Relaxed crystal structures

Zn2ThGe4O12 (P4/nbm), relaxed in r2SCAN:
{"group": "P4/nbm", "origin": 2, "cell": {"a": 9.89, "c": 4.809}, "sites": [["Th", "2b", 0.25, 0.25, 0.5], ["Zn", "4f", 0, 0, 0.5], ["Ge", "8k", 0.5289, 0.25, 0], ["O", "8m", 0.6333, 0.3667, 0.1848], ["O", "16n", 0.161, 0.0589, 0.2546]]}

Zn2ThGe4O12 (P4/nbm), relaxed in HSE06:
{"group": "P4/nbm", "origin": 2, "cell": {"a": 9.891, "c": 4.829}, "sites": [["Th", "2b", 0.25, 0.25, 0.5], ["Zn", "4f", 0, 0, 0.5], ["Ge", "8k", 0.5282, 0.25, 0], ["O", "8m", 0.6326, 0.3674, 0.1799], ["O", "16n", 0.1621, 0.0594, 0.2546]]}

Zn2ThSi4O12 (P4/nbm), relaxed in r2SCAN:
{"group": "P4/nbm", "origin": 2, "cell": {"a": 9.695, "c": 4.63}, "sites": [["Th", "2b", 0.25, 0.25, 0.5], ["Zn", "4f", 0, 0, 0.5], ["Si", "8k", 0.5356, 0.25, 0], ["O", "8m", 0.6354, 0.3646, 0.1635], ["O", "16n", 0.1695, 0.0504, 0.2468]]}

Zn2ThGe4O12 (R-3), relaxed in r2SCAN:
{"group": "R-3", "cell": {"a": 4.963, "c": 29.05}, "sites": [["Th", "3a", 0, 0, 0], ["Zn", "6c", 0, 0, 0.1486], ["Ge", "6c", 0, 0, 0.4226], ["Ge", "6c", 0, 0, 0.2489], ["O", "18f", 0.3671, -0.0049, 0.0505], ["O", "18f", 0.6345, 0.0103, 0.1233]]}

ThGe2O6 (P-31m), relaxed in r2SCAN:
{"group": "P-31m", "cell": {"a": 4.961, "c": 5.036}, "sites": [["Th", "1a", 0, 0, 0], ["Ge", "2d", "1/3", "2/3", 0.5], ["O", "6k", 0.3713, 0, 0.2898]]}

Zn2ThGe4O12 (R-3), relaxed in HSE06:
{"group": "R-3", "cell": {"a": 4.958, "c": 29.056}, "sites": [["Th", "3a", 0, 0, 0], ["Zn", "6c", 0, 0, 0.1483], ["Ge", "6c", 0, 0, 0.4222], ["Ge", "6c", 0, 0, 0.2491], ["O", "18f", 0.3664, -0.0047, 0.0503], ["O", "18f", 0.6338, 0.0101, 0.1229]]}

Zn2ThGe4O12 (C2/m), relaxed in r2SCAN:
{"group": "C2/m", "cell": {"a": 5.021, "b": 8.586, "c": 10.07, "beta": 103.06}, "sites": [["Th", "2a", 0, 0, 0], ["Zn", "4i", 0.1996, 0, 0.4257], ["Ge", "8j", 0.1072, 0.3307, 0.2564], ["O", "4i", 0.4365, 0, 0.1504], ["O", "8j", 0.8735, 0.1821, 0.1481], ["O", "4i", 0.7868, 0, 0.371], ["O", "8j", 0.3405, 0.1846, 0.3589]]}
